Relaxed structures: amorphous Al37Y25Si24B14 oxynitride with 50% N

A learned potential made each cell by melting and quenching, and DFT then relaxed it at 0 K.

A cell of the glass, with its volume free (Al16B6N29O28Si11Y11), relaxed in r2SCAN+rVV10:
101
Lattice="10.6694 0 0 0 10.6694 0 0 0 10.6694" pbc="T T T"
Si 6.624 3.035 0.059
Al 1.843 3.13 0.323
Al 2.999 7.925 0.274
N 6.135 9.724 0.304
O 4.525 6.994 0.405
N 1.071 4.975 0.524
Si 7.498 0.141 0.619
Al 4.245 5.114 0.786
Al 5.983 7.994 0.874
N 6.746 1.623 1.029
N 5.73 4.052 1.167
N 9.138 6.08 1.282
Al 10.194 4.489 1.408
O 1.765 7.526 1.48
N 9.817 2.748 1.6
Si 1.663 5.877 1.912
Y 10.505 9.266 1.884
O 8.418 10.311 1.879
O 2.462 2.638 2.061
Y 4.802 2.036 2.222
Y 7.067 5.57 2.295
N 3.232 5.37 2.406
B 9.883 6.474 2.532
O 6.16 7.547 2.521
N 0.279 5.474 2.842
Y 8.769 1.546 3.015
O 0.084 0.28 3.214
N 9.704 7.709 3.191
B 2.436 2.702 3.439
N 2.921 0.286 3.848
O 6.276 1.224 3.798
O 8.404 5.076 3.801
Si 3.814 4.871 3.955
O 5.422 5.335 4.026
O 1.309 2.345 4.215
N 3.674 3.106 4.15
B 6.372 0.057 4.34
Si 1.256 0.628 4.281
O 2.98 7.983 4.296
Y 5.097 7.68 4.448
B 10.103 7.7 4.573
O 8.88 2.809 4.845
Y 10.443 4.546 4.834
N 6.428 9.53 4.836
B 3.582 0.202 4.989
N 0.433 6.783 5.089
Si 2.093 7.071 5.299
N 3.006 5.533 5.357
Y 7.218 4.913 5.583
N 9.4 8.553 5.569
N 0.85 10.572 5.742
O 6.73 7.045 5.934
Al 7.592 8.633 5.922
Al 4.042 2.412 6.008
N 4.192 0.508 6.165
N 8.756 0.503 6.281
Si 9.001 2.152 6.329
Si 9.961 10.026 6.311
N 5.326 3.662 6.49
O 9.221 5.354 6.493
O 10.45 2.854 6.845
N 1.935 7.837 6.845
Al 3.753 4.714 6.889
Al 1.511 9.594 7.141
Y 10.424 7.133 7.287
N 7.806 2.711 7.385
N 2.961 3.024 7.48
N 4.593 8.573 7.478
O 7.503 8.957 7.674
Si 4.25 10.187 7.653
Si 6.37 3.528 7.846
Al 3.281 7.44 7.943
N 10.495 9.496 7.903
Al 1.155 3.121 7.978
O 4.224 5.971 7.969
O 0.952 4.987 8.145
O 6.975 5.058 8.053
Y 7.335 0.453 8.158
Y 6.281 7.177 8.199
O 2.629 10.408 8.23
Y 9.217 4.339 8.437
N 5.134 0.169 8.92
Al 3.885 2.84 9.199
O 9.275 6.421 9.16
N 5.733 2.858 9.252
O 2.331 7.182 9.486
N 0.48 2.616 9.635
Al 1.878 5.417 9.609
Al 10.053 9.886 9.609
Al 2.392 0.124 9.979
N 8.709 0.496 10.014
N 3.246 4.278 10.147
B 5.05 10.101 10.115
O 8.174 3.43 10.223
O 3.057 1.691 10.38
Al 9.586 2.16 10.548
O 7.149 7.114 10.511
Si 8.808 7.028 10.576
O 9.496 8.506 10.65
O 3.658 9.592 10.589
O 0.883 10.171 10.591

A cell of the glass, with its volume free (Al17B6N28O29Si10Y11), relaxed in r2SCAN+rVV10:
101
Lattice="10.5316 0 0 0 10.5316 0 0 0 10.5316" pbc="T T T"
Si 3.332 0.575 0.063
Al 2.6 3.447 0.18
N 4.699 10.175 0.334
Al 0.266 10.166 0.528
O 5.91 5.397 0.648
O 2.021 10.205 0.573
O 5.977 2.177 0.88
N 9.948 8.664 0.921
Y 3.015 8.18 1.001
Al 6.381 0.051 1.13
O 3.342 1.977 1.056
Si 1.194 5.565 1.163
Si 7.542 2.537 1.253
N 10.173 4.683 1.369
N 2.369 4.404 1.731
O 8.183 6.798 1.929
O 0.077 0.696 1.954
N 7.854 1.07 2.027
Al 8.412 8.509 1.969
O 6.72 9.108 2.057
Al 4.747 2.338 2.184
O 7.703 3.864 2.251
O 4.287 6.73 2.275
N 1.507 6.833 2.272
Al 5.565 5.372 2.381
Al 8.805 5.315 2.458
Y 0.951 2.663 2.558
Si 9.23 0.713 2.945
Al 2.908 5.767 2.907
O 3.086 9.335 2.955
O 5.031 0.885 3.185
N 4.953 3.807 3.218
Y 0.809 8.712 3.277
N 9.154 9.581 3.455
Y 5.264 8.439 3.595
O 6.167 6.269 3.835
O 2.664 2.094 3.877
N 9.691 1.986 4.007
Al 3.085 0.275 4.079
N 8.706 5.569 4.363
B 5.571 0.644 4.543
Y 7.592 3.02 4.477
Al 3.631 3.517 4.545
N 3.043 5.373 4.668
B 8.651 9.137 4.704
Si 7.413 6.659 4.813
N 7.502 8.347 4.896
N 1.496 10.244 4.937
N 6.779 1.064 5.096
N 4.562 10.302 5.153
N 1.157 7.755 5.408
O 0.659 4.972 5.584
Si 1.881 6.147 5.698
B 1.802 9.098 5.746
Si 9.58 5.225 5.801
O 4.645 7.786 5.752
Y 10.472 1.108 5.917
O 9.367 9.523 5.935
N 4.025 3.064 6.335
O 6.384 3.79 6.266
O 9.056 3.761 6.341
O 6.857 6.298 6.335
Y 4.693 5.657 6.438
Si 4.272 9.227 6.437
B 5.383 2.983 6.75
Al 10.325 8.109 6.797
Y 7.247 10.207 6.805
N 2.665 9.207 6.916
N 9.509 6.456 6.98
N 2.515 5.96 7.241
O 0.892 2.24 7.49
Al 7.855 6.835 7.66
O 5.286 9.584 7.701
O 8.403 1.286 7.792
O 5.61 2.419 8.036
Al 3.774 2.415 8.134
Y 7.779 3.527 8.131
Y 1.091 4.386 8.053
B 2.152 8.701 8.196
N 0.745 8.492 8.316
N 8.196 8.46 8.427
O 4.716 5.989 8.839
O 7.274 5.672 8.906
Al 2.964 6.468 8.925
N 2.936 1.067 9.044
Al 1.15 1.493 9.053
O 3.141 3.785 9.079
O 9.691 4.582 9.138
N 3.169 8.293 9.218
Al 4.823 9.085 9.362
Al 8.636 0.898 9.491
B 7.322 8.788 9.487
O 10.325 0.452 9.582
Y 10.054 7.274 9.703
Si 6.018 6.261 9.824
N 6.208 7.964 9.92
O 7.405 10.195 10.034
N 1.543 6.011 10.077
N 0.877 2.83 10.35
N 8.5 2.634 10.361
Si 9.93 3.669 10.483

A cell of the glass, with its volume free (Al16B6N29O28Si11Y11), relaxed in r2SCAN+rVV10:
101
Lattice="10.6445 0 0 0 10.6445 0 0 0 10.6445" pbc="T T T"
O 6.698 4.415 0.022
Y 3.586 9.354 0.228
Si 8.067 1.793 0.284
Al 9.35 6.899 0.313
O 4.296 3.588 0.431
O 7.596 7.165 0.464
Si 5.972 7.01 0.598
N 1.395 10.205 0.621
N 1.744 2.85 0.804
Al 2.145 1.084 1.288
O 2.427 5.408 1.285
N 3.965 0.879 1.426
N 5.544 8.54 1.396
Si 2.984 3.9 1.501
O 5.341 5.94 1.616
O 10.57 7.067 1.62
Al 0.692 8.874 1.72
B 0.7 2.73 1.845
N 7.816 2.39 1.876
O 10.298 3.587 1.864
O 2.312 8.028 1.997
Y 5.882 3.985 2.339
Al 1.463 6.413 2.273
O 7.983 9.074 2.537
O 0.922 1.592 2.589
N 6.036 0.355 2.725
B 4.538 0.515 2.695
Si 6.333 9.335 2.737
Si 8.878 3.531 2.784
N 8.237 5.08 2.961
B 7.149 1.333 3.061
N 3.53 3.667 3.063
Y 4.33 7.201 3.063
B 8.975 9.991 3.101
N 10.329 9.468 3.154
N 8.41 0.587 3.567
Y 9.631 7.248 3.701
O 3.703 0.067 3.751
O 6.588 2.374 3.941
N 1.021 6.367 4.04
O 5.584 5.666 4.058
O 5.685 8.684 4.087
N 9.374 2.827 4.272
Y 1.352 0.317 4.353
B 9.264 1.409 4.371
Al 7.308 5.589 4.427
Al 3.014 3.473 4.825
O 8.031 7.072 5.094
O 3.464 7.388 5.07
O 10.006 0.701 5.326
N 1.441 2.567 5.35
Si 1.968 6.702 5.42
Al 10.546 3.547 5.49
Al 6.284 2.846 5.58
Y 4.394 9.616 5.799
N 4.51 3.087 5.887
N 7.005 4.578 5.896
N 2.478 5.136 6.053
Y 4.768 5.558 6.097
N 2.163 0.211 6.443
O 1.356 7.897 6.369
Si 1.571 1.767 6.902
N 9.711 4.384 6.916
Si 8.066 3.928 7.027
O 5.49 7.567 6.956
N 7.518 2.253 7.076
Y 9.166 0.499 7.247
Y 7.595 7.14 7.162
Al 1.743 9.322 7.423
N 5.09 0.502 7.467
Al 4.16 2.211 7.461
Si 2.521 4.567 7.717
O 0.156 1.825 7.8
O 9.765 7.2 7.789
N 2.489 2.811 7.938
N 8.112 9.213 8.113
O 4.05 5.009 8.206
Al 10.346 5.625 8.21
N 3.411 9.084 8.208
O 7.489 4.822 8.348
N 0.201 9.788 8.332
Al 6.399 1.533 8.384
Al 4.787 7.88 8.541
B 4.4 10.302 8.548
Si 9.65 8.616 8.595
N 1.336 5.162 8.705
O 5.201 2.819 8.889
O 5.427 9.39 9.348
Y 0.526 3.304 9.526
O 3.8 0.555 9.562
Al 5.097 4.677 9.664
N 5.245 6.635 9.77
O 8.734 2.956 9.921
Si 8.099 4.506 9.864
N 9.512 5.395 9.947
N 6.653 1.145 10.23
Al 10.623 10.204 10.156
N 9.703 8.573 10.321
Y 7.419 9.511 10.358
Al 4.789 1.728 10.53
O 9.214 0.602 10.636

A cell of the glass, with its volume free (Al16B7N28O29Si10Y11), relaxed in r2SCAN+rVV10:
101
Lattice="10.7019 0 0 0 10.7019 0 0 0 10.7019" pbc="T T T"
Al 6.256 8.709 0.037
Al 5.006 6.11 0.056
N 2.159 7.696 0.057
B 10.274 1.084 0.249
Si 7.407 1.058 0.302
Y 8.531 3.691 0.401
N 4.732 7.879 0.493
B 3.408 8.401 0.473
Si 3.099 3.819 0.614
Al 1.273 9.372 0.562
Si 8.239 6.664 0.72
N 3.074 9.794 0.945
N 8.972 0.573 0.978
N 7.647 8.197 1.247
O 6.766 2.174 1.335
N 4.123 5.03 1.266
Y 0.556 6.614 1.289
Al 9.087 9.358 1.664
N 2.318 2.835 1.814
O 8.995 5.51 1.772
N 0.089 8.73 1.84
Al 3.411 9.773 2.743
Si 4.888 5.121 2.785
O 0.18 1.017 2.912
Al 9.125 0.957 2.931
O 6.419 4.498 2.858
Si 1.683 1.717 3.025
Al 6.542 2.729 2.964
O 1.679 5.808 3.035
Al 2.243 4.155 3.189
O 4.855 6.735 3.18
O 8.777 9.965 3.327
Y 6.468 8.262 3.376
O 5.025 9.838 3.411
O 2.531 8.39 3.465
N 2.548 0.419 3.678
N 8.197 2.297 3.753
Al 3.097 6.753 3.812
N 3.829 4.496 3.927
Y 0.659 9.556 3.917
O 1.365 2.942 4.129
O 8.093 6.839 4.092
Y 8.773 4.705 4.231
N 5.664 2.253 4.484
Y 4.459 0.385 5.189
Si 7.207 1.825 5.187
Al 4.47 3.45 5.227
O 6.944 0.176 5.412
O 3.289 6.731 5.563
O 6.216 7.673 5.642
O 0.657 6.647 5.724
Si 7.745 7.054 5.709
O 10.178 4.122 5.762
O 9.544 0.288 6.078
O 3.461 2.351 6.192
N 7.961 5.491 6.315
Al 8.131 9.954 6.347
Y 1.243 2.924 6.361
N 8.705 8.258 6.354
N 0.653 9.34 6.424
O 5.155 4.475 6.471
Si 2.035 6.286 6.522
N 7.622 2.655 6.585
Al 10.394 7.758 6.727
B 0.056 10.62 6.688
N 3.916 9.466 6.777
Al 6.814 4.232 6.96
O 2.289 4.755 7.025
Al 9.548 4.861 7.264
Y 4.765 7.415 7.256
Al 2.185 9.055 7.39
N 0.537 0.975 7.507
B 3.878 10.437 7.846
N 2.232 7.289 7.881
Y 9.049 1.774 8.025
O 10.164 6.446 8.005
O 7.736 10.565 8.011
O 10.676 3.663 8.215
N 4.957 0.554 8.303
Y 3.993 3.682 8.261
B 1.691 0.955 8.364
N 2.538 10.476 8.539
O 6.298 4.447 8.667
O 6.094 8.671 8.847
Si 6.301 10.34 8.776
N 2.116 2.209 8.941
N 8.613 4.972 9.027
O 4.153 5.905 9.184
B 9.456 6.2 9.209
B 7.219 5.149 9.389
Al 2.423 6.375 9.467
Si 0.896 3.26 9.564
O 7.746 2.065 9.77
Y 3.702 0.845 10.275
N 1.83 4.613 10.256
O 4.177 2.975 10.401
N 9.561 6.946 10.371
N 6.354 10.555 10.521
O 0.512 0.144 10.633
N 10.393 2.481 10.568
N 6.893 5.822 10.635

A cell of the glass, with its volume free (Al16B6N29O28Si11Y11), relaxed in r2SCAN+rVV10:
101
Lattice="10.6309 0 0 0 10.6309 0 0 0 10.6309" pbc="T T T"
N 9.647 1.358 0.207
Si 5.844 3.444 0.244
Y 2.942 3.088 0.402
O 3.633 10.477 0.42
Si 5.185 6.327 0.513
Al 1.99 6.957 0.52
B 6.661 8.502 0.495
Al 5.33 0.392 0.565
N 6.713 9.891 1.043
O 1.52 0.999 1.147
N 5.767 4.86 1.143
O 3.756 6.938 1.083
N 5.239 2.129 1.278
B 9.186 6.851 1.347
N 6.261 7.351 1.311
N 1.709 8.698 1.33
N 8.798 5.59 1.405
N 9.461 8.145 1.353
Si 2.367 10.212 1.452
Y 0.013 4.373 1.554
B 9.667 1.309 1.681
Al 7.113 5.807 2.061
O 9.535 10.563 2.107
N 1.214 6.297 2.211
O 2.132 3.64 2.538
N 9.886 2.346 2.618
Al 4.33 7.547 2.795
Si 1.309 7.917 2.828
Si 9.396 9.071 2.817
Si 6.626 9.805 2.795
Si 5.652 1.995 3.034
O 2.498 10.532 3.04
N 5.071 9.206 3.088
O 6.859 0.816 3.155
Al 2.453 5.291 3.238
N 7.873 8.91 3.528
Y 1.332 1.778 3.594
O 6.488 3.29 3.565
O 4.157 5.835 3.564
O 2.717 7.862 3.717
O 7.238 6.055 3.786
N 0.093 8.654 3.842
Al 3.948 10.283 3.992
N 4.416 1.441 4.065
Y 8.457 2.221 4.572
Al 7.306 7.571 4.701
O 1.759 5.447 4.875
Y 5.762 4.884 4.999
O 0.007 2.924 5.141
Al 0.329 9.728 5.408
N 9.501 0.284 5.648
N 5.627 7.275 5.613
N 3.821 9.372 5.623
O 6.493 9.971 5.636
N 1.658 0.374 5.685
Al 4.734 1.938 5.811
Al 0.65 4.426 5.752
Y 3.05 7.077 5.835
N 3.947 3.608 5.927
O 8.048 4.244 5.993
Si 5.38 8.894 6.075
O 6.429 2.18 6.157
Al 8.156 9.827 6.232
N 8.35 7.931 6.264
Al 10.019 7.293 6.356
B 2.827 3.606 6.613
N 10.136 5.515 6.646
Si 2.911 10.364 6.631
N 0.824 8.321 6.772
B 8.806 4.979 6.889
Y 0.392 1.625 7.036
O 3.904 1.004 7.152
N 1.595 3.617 7.173
O 5.637 5.117 7.411
O 5.464 8.82 7.712
Y 6.845 3.32 7.878
O 3.138 5.747 7.888
Y 6.85 6.978 7.945
B 8.473 1.012 8.027
N 8.992 2.236 8.126
O 8.232 5.214 8.132
N 7.88 10.466 8.054
N 2.717 9.668 8.183
Si 1.224 8.869 8.447
Si 4.466 5.103 8.577
Y 0.977 5.263 8.71
Al 6.358 9.814 8.798
Al 3.526 0.478 8.989
N 0.206 10.062 9.133
O 5.317 0.484 9.405
O 2.164 1.65 9.4
O 1.314 7.452 9.424
N 4.705 3.656 9.519
O 5.084 6.352 9.512
N 7.104 8.419 9.766
Al 9.055 2.8 9.913
O 10.345 3.976 10.039
Al 0.708 0.845 10.173
O 7.309 3.104 10.19
Y 8.973 9.729 10.416
O 2.092 5.08 10.608

A cell of the glass, with its volume free (Al17B6N28O29Si10Y11), relaxed in r2SCAN+rVV10:
101
Lattice="10.7237 0 0 0 10.7237 0 0 0 10.7237" pbc="T T T"
O 9.746 8.415 0.015
Al 5.903 8.282 0.294
O 9.881 5.263 0.411
Y 0.901 6.83 0.478
O 5.887 10.022 0.573
N 8.78 0.169 0.953
O 1.917 5.042 1.171
Si 9.921 9.645 1.192
N 0.878 10.099 1.307
Al 6.027 5.046 1.372
Y 2.443 1.322 1.675
Y 9.85 2.098 1.685
O 3.765 3.147 1.694
N 6.2 3.198 1.842
Si 9.234 5.339 1.916
O 4.462 5.68 1.858
B 1.994 9.353 1.944
N 7.581 5.773 2.015
N 6.334 7.913 2.02
O 2.024 7.958 1.99
B 4.986 2.522 2.165
Al 3.096 4.657 2.339
N 3.182 10.037 2.45
Y 7.137 10.011 2.485
O 10.204 6.471 2.604
O 9.33 9.051 2.648
B 7.146 7.002 2.721
O 1.01 2.386 2.845
O 9.283 3.986 2.794
N 4.782 1.333 3.028
Y 4.063 7.783 3.097
B 4.323 10.591 3.135
Al 9.38 7.646 3.677
N 5.18 9.722 3.918
O 2.92 4.815 4.012
O 9.475 1.571 4.075
Y 7.434 4.486 4.129
N 7.674 7.128 4.112
Al 0.439 2.214 4.472
Al 5.235 1.935 4.777
N 5.438 5.709 4.794
O 2.864 7.439 4.849
O 7.546 10.635 4.85
N 6.98 2.559 5.098
Y 1.209 5.769 5.088
O 10.302 7.383 5.106
Si 8.241 1.434 5.169
O 1.45 0.994 5.281
Si 4.082 4.832 5.271
Si 6.011 10.039 5.386
Al 6.432 7.037 5.535
N 0.565 3.607 5.649
N 4.313 3.2 5.693
N 5.27 0.647 6.183
N 6.089 8.646 6.326
O 8.946 4.81 6.416
O 2.985 5.298 6.448
N 10.406 9.735 6.409
Si 1.215 10.573 6.383
Al 2.787 7.866 6.527
Si 10.454 8.044 6.604
N 8.985 1.651 6.726
N 2.553 9.66 6.744
Y 2.428 3.114 6.932
Al 9.968 3.334 6.862
O 1.149 7.289 6.963
Al 3.978 10.632 7.239
O 6.868 6.168 7.255
Si 8.529 6.005 7.425
Si 9.675 0.244 7.462
Y 5.936 2.553 7.464
O 0.57 0.77 7.747
N 9.267 7.499 7.691
O 3.993 7.6 7.941
O 3.007 1.153 8.039
Al 5.689 8.481 8.077
N 10.678 3.564 8.613
O 4.922 9.977 8.632
N 3.968 3.174 8.75
N 8.896 10.388 8.817
O 8.395 5.312 8.927
B 3.556 1.895 9.173
Al 6.762 6.026 9.228
Al 8.705 8.575 9.215
Si 3.187 7.545 9.405
N 6.888 7.878 9.45
O 2.385 6.143 9.51
N 6.461 1.564 9.57
B 0.475 2.72 9.557
Y 1.586 10.69 9.617
O 2.015 8.588 9.741
Al 9.391 4.17 9.838
Al 8.216 0.942 10.046
Al 5.213 0.326 10.072
Y 3.625 4.604 10.338
N 5.999 4.766 10.251
N 3.559 1.074 10.361
O 4.365 7.588 10.51
N 0.842 2 10.593
N 8.576 2.775 10.582
Al 6.744 3.02 10.708
